Relaxed structures from a DFT study of N on O's site next to a vacancy of O in HfO2 (P21/c); on the O site with 4 Hf at a mean 2.20 Å and the O site with 3 Hf at a mean 2.08 Å

They can include metastable forms, forms that only their symmetry keeps from distorting, and reference structures, such as a clean host or a free molecule. Many lattices were held, and may come from another functional. Learned potentials proposed many of the starting structures, and made any amorphous part.

A supercell with the defect (48 Hf, 1 N and 94 O atoms, net moment 1 μB), relaxed in HSE06:
143
Lattice="-4.2489 10.3633 -5.2169 4.2489 10.3633 5.2169 11.0918 -5.1816 -5.2374" pbc="T T T"
Hf 7.69 5.363 -8.986
O 6.156 6.503 -7.978
O 6.644 3.84 -7.705
O 6.647 9.024 -7.735
O 8.465 6.049 -7.053
O 8.505 11.308 -7.066
O 8.484 0.864 -7.039
O 3.36 6.046 -7.044
Hf 5.08 4.969 -6.764
Hf 5.063 10.126 -6.768
Hf 7.307 2.366 -6.305
Hf 2.179 7.548 -6.313
Hf 7.308 7.546 -6.332
O 9.022 -1.727 -6.047
O 3.907 3.47 -6.033
O 9.017 3.459 -6.033
O 3.898 8.634 -6.036
O -1.228 8.651 -6.025
O 9.009 8.657 -6.029
O 10.854 -3.847 -5.374
O 10.846 1.269 -5.354
O 5.738 6.437 -5.356
O 5.724 11.613 -5.355
O 5.734 1.251 -5.338
O 0.616 6.439 -5.337
O 10.846 6.431 -5.348
O 0.618 11.618 -5.336
O 10.826 11.568 -5.327
O 6.213 3.925 -5.109
O 1.093 9.103 -5.113
O 6.21 9.112 -5.126
O 8.053 12.107 -4.504
O 8.042 1.718 -4.424
O 2.937 6.892 -4.438
O 8.044 6.901 -4.436
O -2.178 12.065 -4.434
O 2.93 12.077 -4.426
Hf 9.767 -2.372 -4.159
Hf 9.757 2.806 -4.158
Hf 4.651 7.989 -4.154
Hf 9.765 7.98 -4.152
Hf 4.648 2.811 -4.144
Hf -0.485 7.988 -4.144
Hf 9.797 13.148 -4.096
Hf -0.473 13.168 -4.131
Hf 4.634 13.178 -4.138
Hf 6.86 0.214 -3.701
Hf 11.99 0.225 -3.721
Hf 1.757 5.401 -3.702
Hf 6.871 5.398 -3.708
Hf 11.984 5.371 -3.688
Hf 1.749 10.575 -3.699
Hf 6.886 10.587 -3.719
Hf 11.99 10.565 -3.713
Hf 6.874 15.755 -3.707
O 8.583 -0.867 -3.431
O 3.47 4.305 -3.411
O 8.59 4.314 -3.425
O -1.662 9.485 -3.418
O 3.464 9.477 -3.417
O 8.595 9.5 -3.431
O 3.462 14.673 -3.416
O 8.577 14.657 -3.447
O 5.301 1.34 -2.729
O 10.406 1.32 -2.742
O 0.188 6.513 -2.728
O 5.307 6.522 -2.737
O 10.43 6.502 -2.739
O 0.188 11.695 -2.722
O 5.312 11.699 -2.747
O 10.436 11.685 -2.715
O 5.298 16.878 -2.731
O 5.779 -1.336 -2.505
O 0.672 3.842 -2.508
O 10.888 3.827 -2.501
O 5.783 3.854 -2.499
O 0.654 9.031 -2.502
O 5.79 9.036 -2.523
O 10.892 9.016 -2.508
O 0.658 14.206 -2.489
O 5.77 14.215 -2.511
O 7.631 11.257 -1.851
O 2.505 0.885 -1.835
O 7.605 0.868 -1.817
O 12.703 5.982 -1.762
O 2.509 6.074 -1.831
O 7.615 6.055 -1.822
O 2.505 11.242 -1.825
O 2.479 16.412 -1.806
Hf 4.208 -0.22 -1.531
Hf -0.892 4.965 -1.528
Hf 4.22 4.974 -1.531
Hf 9.323 4.966 -1.538
Hf 4.219 10.15 -1.546
Hf 9.333 10.141 -1.538
Hf -0.92 10.152 -1.537
Hf -0.897 15.326 -1.519
Hf 4.19 15.34 -1.532
Hf 11.471 2.332 -1.112
Hf 1.346 2.391 -1.087
Hf 6.43 2.375 -1.088
Hf 11.558 7.545 -1.091
Hf 1.32 7.562 -1.091
Hf 6.438 7.561 -1.098
Hf 1.317 12.724 -1.079
Hf 6.441 12.749 -1.104
Hf 1.259 17.97 -1.06
O 3.042 3.484 -0.793
O 8.154 3.461 -0.81
O 8.152 8.647 -0.818
O 3.018 8.683 -0.778
O 3.033 13.816 -0.798
O 4.871 6.445 -0.12
O 9.98 6.431 -0.126
O 4.879 11.62 -0.132
N 0.058 19.462 0.032
O 5.347 3.927 0.116
O 10.468 3.915 0.093
O 0.241 3.953 0.106
O 0.234 9.105 0.123
O 5.351 9.109 0.076
O 10.463 9.1 0.099
O 0.245 14.259 0.121
O 5.347 14.29 0.101
O 2.082 6.875 0.765
O 7.178 6.904 0.789
O 12.284 6.916 0.799
O 2.086 12.033 0.814
O 7.189 12.085 0.771
O 2.052 17.262 0.802
Hf 3.786 7.985 1.075
Hf 8.898 7.982 1.071
Hf 3.788 13.169 1.068
Hf 6 5.41 1.537
Hf 6.025 10.573 1.495
O 2.593 4.3 1.82
O 7.737 9.5 1.786
O 2.611 14.661 1.803
O 2.554 9.385 1.921
O 4.421 6.526 2.502
O 4.443 11.686 2.484
O 4.951 9.042 2.648
Hf 3.433 10.206 3.672
